Relaxed structures from a DFT study of the aqueous equilibrium [Cu(H2O)6]²⁺ + C2H3O3⁻ ⇌ [Cu(C2H3O3)(H2O)4]⁺ + 2 H2O; ligand, in any protonation state: glycolate

They can include metastable forms and fragments. Learned potentials proposed many of the starting structures.

A dissolved species (2 C, 1 Cu, 13 H and 8 O atoms, charge +1, doublet), relaxed in B3LYP-D4 in a continuum of water:
24
pbc="F F F"
Cu 0.917 -0.057 0.222
O -4.241 0.486 -1.145
C -2.909 0.648 -1.589
C -1.9 0.262 -0.518
O -0.674 0.407 -0.837
O -2.329 -0.165 0.577
H -2.714 0.021 -2.477
H -2.721 1.697 -1.875
O 2.682 -0.488 1.147
O 0.816 -2.315 -0.48
O 2.01 0.376 -1.457
O -0.12 -0.512 1.899
O 1.153 2.156 0.987
H 0.038 -1.425 2.188
H 2.685 -0.23 2.085
H 0.678 -2.939 0.251
H 2.049 2.511 0.877
H 1.531 0.964 -2.066
H -4.191 0.113 -0.244
H 2.863 -1.444 1.143
H 1.613 -2.639 -0.929
H -1.07 -0.472 1.573
H 0.98 2.222 1.939
H 2.852 0.823 -1.269

A dissolved species (2 C, 1 Cu, 11 H and 7 O atoms, charge +1, doublet), relaxed in B3LYP-D4 in a continuum of water:
21
pbc="F F F"
Cu 0.166 0.001 0.397
O -1.042 -0.521 -1.188
C -0.752 0.267 -2.352
C 0.162 1.432 -1.985
O 0.644 1.451 -0.789
O 0.407 2.292 -2.838
H -0.243 -0.345 -3.111
H -1.687 0.661 -2.777
O -0.397 -1.58 1.511
O 1.847 -1.387 -0.457
O 1.419 0.727 1.861
O -1.65 1.17 1.308
H -2.502 0.724 1.178
H -1.038 -1.345 2.205
H 2.688 -1.279 0.015
H 1.116 0.537 2.765
H -1.598 1.33 2.263
H -1.041 -1.468 -1.405
H 1.646 -2.333 -0.384
H 0.335 -2.027 1.969
H 1.519 1.693 1.818

A dissolved species (2 C, 1 Cu, 9 H and 6 O atoms, charge +1, doublet), relaxed in B3LYP-D4 in a continuum of water:
18
pbc="F F F"
Cu -0.649 0.007 -0.121
O 0.934 0.932 0.732
C 2.106 0.892 -0.101
C 1.842 0.032 -1.331
O 0.64 -0.414 -1.488
O 2.765 -0.194 -2.118
H 2.945 0.466 0.469
H 2.371 1.907 -0.431
O -2.188 -0.436 -1.357
O -0.507 -1.947 0.972
O -1.963 0.693 1.226
H 0.768 1.832 1.06
H -2.902 -0.955 -0.948
H -1.908 -0.941 -2.14
H -0.431 -1.859 1.935
H 0.274 -2.459 0.707
H -1.555 1.042 2.038
H -2.543 1.402 0.897

A dissolved species (2 C, 1 Cu, 7 H and 5 O atoms, charge +1, doublet), relaxed in B3LYP-D4 in a continuum of water:
15
pbc="F F F"
Cu -0.089 0.51 0.51
O -0.827 -0.69 -0.878
C 0.194 -1.395 -1.611
C 1.555 -0.809 -1.259
O 1.579 0.071 -0.307
O 2.558 -1.186 -1.863
H 0.01 -1.289 -2.689
H 0.185 -2.461 -1.339
O 0.771 1.691 1.846
O -1.87 0.949 1.249
H -2.576 0.307 1.059
H 1.68 1.958 1.622
H -1.904 1.114 2.208
H 0.292 2.508 2.07
H -1.559 -1.277 -0.62

A dissolved species with 12 outer waters (2 C, 1 Cu, 37 H and 20 O atoms, charge +1, doublet), relaxed in B3LYP-D4 in a continuum of water:
60
pbc="F F F"
Cu -0.194 0.031 -0.359
O -5.347 -0.106 -1.923
C -4.067 0.423 -2.208
C -3.034 0.015 -1.169
O -1.862 0.465 -1.347
O -3.407 -0.722 -0.221
H -3.712 0.073 -3.193
H -4.099 1.526 -2.239
O 1.569 -0.438 0.511
O -0.2 -2.093 -1.485
O 0.77 0.905 -1.946
O -1.214 -0.767 1.22
O -0.23 2.173 0.734
H -0.965 -1.704 1.441
H 1.637 -0.148 1.474
H 0.514 -2.602 -1.052
H 0.655 2.608 0.722
H 0.323 1.741 -2.275
H -5.258 -0.616 -1.097
H 1.674 -1.432 0.516
H 0.127 -1.891 -2.388
H -2.137 -0.825 0.844
H -0.438 1.997 1.676
H 1.704 1.135 -1.73
O -1.983 3.675 -0.686
H -1.383 3.17 -0.078
H -1.938 4.594 -0.385
O -0.843 -3.408 1.628
H -1.063 -3.762 2.503
H -1.625 -3.599 1.047
O 3.367 2.567 3.036
H 3.125 3.195 3.734
H 3.009 2.955 2.202
O 1.595 -3.094 0.407
H 0.821 -3.375 0.944
H 2.347 -3.691 0.631
O 0.761 -1.055 -3.9
H 0.058 -0.883 -4.544
H 0.782 -0.256 -3.324
O -0.852 1.056 3.209
H -1.157 0.318 2.631
H -1.529 1.182 3.889
O -2.949 -3.556 -0.098
H -3.764 -3.966 0.231
H -3.168 -2.607 -0.2
O 3.238 1.215 -0.859
H 2.891 0.475 -0.306
H 4.116 0.953 -1.172
O -0.489 3.053 -2.873
H 0.103 3.79 -3.09
H -1.052 3.379 -2.124
O 2.29 3.29 0.615
H 2.395 4.166 0.215
H 2.75 2.655 0.014
O 1.804 0.292 3.039
H 0.902 0.596 3.279
H 2.371 1.099 3.09
O 3.702 -4.762 1.023
H 4.159 -5.093 0.234
H 4.395 -4.316 1.535

A dissolved species with 12 outer waters (2 C, 1 Cu, 35 H and 19 O atoms, charge +1, doublet), relaxed in B3LYP-D4 in a continuum of water:
57
pbc="F F F"
Cu 1.025 0.139 -0.034
O -0.035 -0.499 -1.634
C 0.499 -0.002 -2.859
C 1.498 1.114 -2.589
O 1.801 1.334 -1.361
O 1.986 1.761 -3.53
H 1.02 -0.803 -3.408
H -0.307 0.391 -3.499
O 0.16 -1.076 1.309
O 2.7 -1.597 -0.693
O 2.352 0.762 1.35
O -0.594 1.851 0.439
H -1.017 1.813 1.325
H -0.845 -1.047 1.268
H 3.518 -1.414 -0.208
H 1.934 0.933 2.221
H -0.063 2.677 0.392
H -0.174 -1.507 -1.688
H 2.331 -2.401 -0.271
H 0.381 -0.728 2.209
H 2.918 1.535 1.083
O -3.64 -0.412 -1.005
H -3.179 0.41 -1.324
H -4.582 -0.187 -0.962
O -3.074 -3.154 -1.207
H -3.287 -2.195 -1.219
H -3.132 -3.402 -0.26
O -2.472 -0.974 1.407
H -2.755 -1.896 1.596
H -2.918 -0.735 0.556
O 4.075 2.652 0.508
H 4.05 3.513 0.953
H 4.034 2.861 -0.458
O -1.816 1.249 2.854
H -2.217 0.435 2.465
H -2.53 1.725 3.303
O -0.408 -3.043 -1.764
H 0.07 -3.39 -0.978
H -1.373 -3.148 -1.559
O -2.265 1.804 -1.702
H -2.813 2.602 -1.676
H -1.667 1.872 -0.913
O 0.697 0.438 3.518
H 0.855 0.165 4.433
H -0.212 0.82 3.489
O 4.087 3.2 -2.235
H 3.986 4.144 -2.43
H 3.344 2.762 -2.712
O 1.084 -3.526 0.51
H 1.196 -4.251 1.142
H 0.715 -2.763 1.012
O 1.145 3.853 -0.292
H 1.564 3.091 -0.745
H 1.81 4.145 0.349
O -3.119 -3.665 1.592
H -2.411 -4.24 1.923
H -3.929 -3.992 2.013
